Relaxed point defects in Zr6C5 (C2/m)

Each is one defect in a periodic cell, named by the atoms that it adds and removes. Nearby atoms may have rearranged, and its site needn't be the most stable one. Unless it was free, the lattice is the bulk crystal's, which may come from another functional.

La in place of one Zr atom (C25LaZr29), relaxed in PBEsol:
55
Lattice="-7.6502 0 5.4026 -6.6768 -4.9548 -5.403 -13.3535 -19.8192 -10.8059" pbc="T T T"
La -18.999 -23.268 -14.732
C -21.095 -23.111 -13.449
C -18.067 -21.362 -13.44
Zr -22.865 -23.042 -12.139
Zr -20.004 -21.503 -12.103
Zr -17.246 -19.781 -12.076
C -24.723 -23.096 -10.884
C -21.943 -21.473 -10.802
C -19.087 -19.801 -10.797
C -16.219 -18.128 -10.799
Zr -23.864 -21.507 -9.484
Zr -20.92 -19.813 -9.517
Zr -18.18 -18.081 -9.478
Zr -15.3 -16.579 -9.472
Zr -12.312 -14.88 -9.507
C -20.044 -18.169 -8.103
C -17.185 -16.501 -8.113
C -11.45 -13.204 -8.105
Zr -21.911 -18.095 -6.724
Zr -19.044 -16.588 -6.724
Zr -16.304 -14.854 -6.697
Zr -13.318 -13.133 -6.732
Zr -10.463 -11.6 -6.744
C -21.02 -16.506 -5.441
C -18.137 -14.866 -5.402
C -15.273 -13.189 -5.405
C -12.411 -11.575 -5.4
C -9.546 -9.907 -5.401
Zr -17.233 -13.14 -4.078
Zr -14.366 -11.629 -4.074
Zr -11.372 -9.903 -4.111
Zr -8.639 -8.198 -4.073
Zr -5.79 -6.725 -4.111
C -16.236 -11.566 -2.705
C -10.501 -8.258 -2.704
C -7.63 -6.589 -2.709
Zr -15.368 -9.916 -1.294
Zr -12.371 -8.208 -1.342
Zr -9.511 -6.684 -1.334
Zr -6.8 -4.953 -1.261
Zr -3.76 -3.193 -1.295
C -14.333 -8.263 -0.007
C -11.47 -6.623 -0.004
C -8.59 -4.965 0.009
C -5.734 -3.276 -0.009
C -2.864 -1.664 0.011
Zr -10.39 -4.964 1.262
Zr -7.679 -3.232 1.327
Zr -4.823 -1.71 1.338
Zr -1.871 -0.021 1.28
C -9.576 -3.316 2.689
C -6.693 -1.657 2.693
Zr -8.566 -1.748 4.048
Zr -5.822 -0.027 4.063
C -7.723 -0.084 5.305
